Relaxed surfaces of Ni3In (P63/mmc)

Miller indices refer to the conventional cell with roughly a = 5.3 Å, c = 4.2 Å. A slab's termination, or an adsorbate's site, needn't be the most stable one. Unless it was free, the lattice is the bulk crystal's, which may come from another functional.

A (10-10) slab (8 In and 24 Ni atoms), relaxed in r2SCAN+rVV10:
32
Lattice="4.162 0 0 0 5.2593 0 0 0 31.156" pbc="T T F"
In 3.122 2.63 7.098
Ni 3.122 0 7.502
Ni 1.041 1.253 7.979
Ni 1.041 4.007 7.979
Ni 3.122 1.283 9.461
Ni 3.122 3.976 9.461
Ni 1.041 0 10.091
In 1.041 2.63 10.262
In 3.122 0 11.754
Ni 3.122 2.63 11.864
Ni 1.041 1.388 12.581
Ni 1.041 3.871 12.581
Ni 3.122 1.39 13.997
Ni 3.122 3.869 13.997
Ni 1.041 2.63 14.714
In 1.041 0 14.83
In 3.122 2.63 16.326
Ni 3.122 0 16.442
Ni 1.041 1.24 17.159
Ni 1.041 4.02 17.159
Ni 3.122 1.242 18.575
Ni 3.122 4.017 18.575
Ni 1.041 0 19.292
In 1.041 2.63 19.402
In 3.122 0 20.894
Ni 3.122 2.63 21.065
Ni 1.041 1.346 21.695
Ni 1.041 3.913 21.695
Ni 3.122 1.377 23.177
Ni 3.122 3.882 23.177
Ni 1.041 2.63 23.654
In 1.041 0 24.059

A (0001) slab (12 In and 36 Ni atoms), relaxed in r2SCAN+rVV10:
48
Lattice="5.2593 0 0 0 9.1614 0 0 0 24.745" pbc="T T F"
In 0 3.038 6.96
In 2.63 7.619 6.96
Ni 1.263 0.718 7.246
Ni 3.996 0.718 7.246
Ni 2.63 3.139 7.248
Ni 1.366 5.299 7.246
Ni 3.893 5.299 7.246
Ni 0 7.72 7.248
Ni 0 1.441 9.224
Ni 1.374 3.866 9.227
Ni 3.885 3.866 9.227
Ni 2.63 6.022 9.224
Ni 1.256 8.447 9.227
Ni 4.004 8.447 9.227
In 2.63 1.545 9.299
In 0 6.126 9.299
Ni 1.233 0.706 11.328
Ni 4.026 0.706 11.328
In 0 3.041 11.333
Ni 2.63 3.163 11.329
Ni 1.397 5.287 11.328
Ni 3.862 5.287 11.328
In 2.63 7.621 11.333
Ni 0 7.743 11.329
Ni 0 1.418 13.416
In 2.63 1.54 13.412
Ni 1.397 3.875 13.417
Ni 3.862 3.875 13.417
Ni 2.63 5.999 13.416
In 0 6.121 13.412
Ni 1.233 8.455 13.417
Ni 4.026 8.455 13.417
In 0 3.036 15.446
In 2.63 7.617 15.446
Ni 1.256 0.715 15.518
Ni 4.004 0.715 15.518
Ni 2.63 3.14 15.521
Ni 1.374 5.295 15.518
Ni 3.885 5.295 15.518
Ni 0 7.72 15.521
Ni 0 1.442 17.497
Ni 1.366 3.862 17.499
Ni 3.893 3.862 17.499
Ni 2.63 6.022 17.497
Ni 1.263 8.443 17.499
Ni 3.996 8.443 17.499
In 2.63 1.543 17.785
In 0 6.123 17.785

A (11-20) slab (8 In and 24 Ni atoms), relaxed in r2SCAN+rVV10:
32
Lattice="4.162 0 0 0 9.1614 0 0 0 24.7026" pbc="T T F"
Ni 1.041 0.6 7.492
Ni 3.122 8.562 7.492
In 1.041 3.1 8.268
In 3.122 6.061 8.268
Ni 3.122 1.527 8.515
Ni 1.041 7.635 8.515
Ni 3.122 3.863 9.706
Ni 1.041 5.298 9.706
Ni 1.041 0.725 9.76
Ni 3.122 8.436 9.76
Ni 1.041 3.159 10.945
Ni 3.122 6.002 10.945
In 3.122 1.555 11.123
In 1.041 7.606 11.123
Ni 3.122 3.892 12.208
Ni 1.041 5.269 12.208
Ni 1.041 0.689 12.495
Ni 3.122 8.473 12.495
In 1.041 3.025 13.58
In 3.122 6.136 13.58
Ni 3.122 1.422 13.757
Ni 1.041 7.74 13.757
Ni 3.122 3.856 14.942
Ni 1.041 5.306 14.942
Ni 1.041 0.717 14.997
Ni 3.122 8.444 14.997
Ni 1.041 3.054 16.187
Ni 3.122 6.107 16.187
In 3.122 1.481 16.434
In 1.041 7.681 16.434
Ni 3.122 3.981 17.21
Ni 1.041 5.181 17.21

A (21-30) slab (12 In and 36 Ni atoms), relaxed in r2SCAN+rVV10:
48
Lattice="4.162 0 0 0 13.9488 0 0 0 25.6692" pbc="T T F"
Ni 1.041 12.444 7.549
Ni 3.122 13.634 7.751
In 1.041 9.832 7.887
Ni 3.122 11.348 8.383
Ni 1.041 0.41 8.93
In 3.122 2.014 8.942
Ni 1.041 7.527 9.11
Ni 3.122 8.862 9.193
In 1.041 4.944 9.511
Ni 1.041 11.912 9.757
Ni 3.122 6.512 9.956
Ni 3.122 13.348 9.996
Ni 1.041 2.485 10.512
Ni 1.041 9.37 10.567
Ni 3.122 3.895 10.748
In 3.122 10.878 10.956
Ni 1.041 6.954 11.374
In 1.041 13.888 11.502
Ni 3.122 1.55 11.581
Ni 3.122 8.355 11.597
Ni 1.041 4.35 12.116
In 3.122 5.903 12.526
Ni 1.041 11.44 12.476
Ni 3.122 12.805 12.702
Ni 1.041 2.034 12.967
In 1.041 8.935 13.143
Ni 3.122 3.399 13.193
Ni 3.122 10.488 13.553
Ni 1.041 6.484 14.072
Ni 1.041 13.289 14.088
In 3.122 0.951 14.166
Ni 3.122 7.885 14.294
In 1.041 3.961 14.713
Ni 1.041 10.943 14.92
Ni 3.122 5.468 15.102
Ni 3.122 12.353 15.156
Ni 1.041 1.491 15.674
Ni 1.041 8.327 15.713
Ni 3.122 2.927 15.911
In 3.122 9.894 16.158
Ni 1.041 5.977 16.475
Ni 3.122 7.311 16.559
Ni 3.122 0.478 16.738
In 1.041 12.823 16.728
Ni 1.041 3.49 17.286
In 3.122 5.006 17.782
Ni 1.041 1.203 17.919
Ni 3.122 2.393 18.117
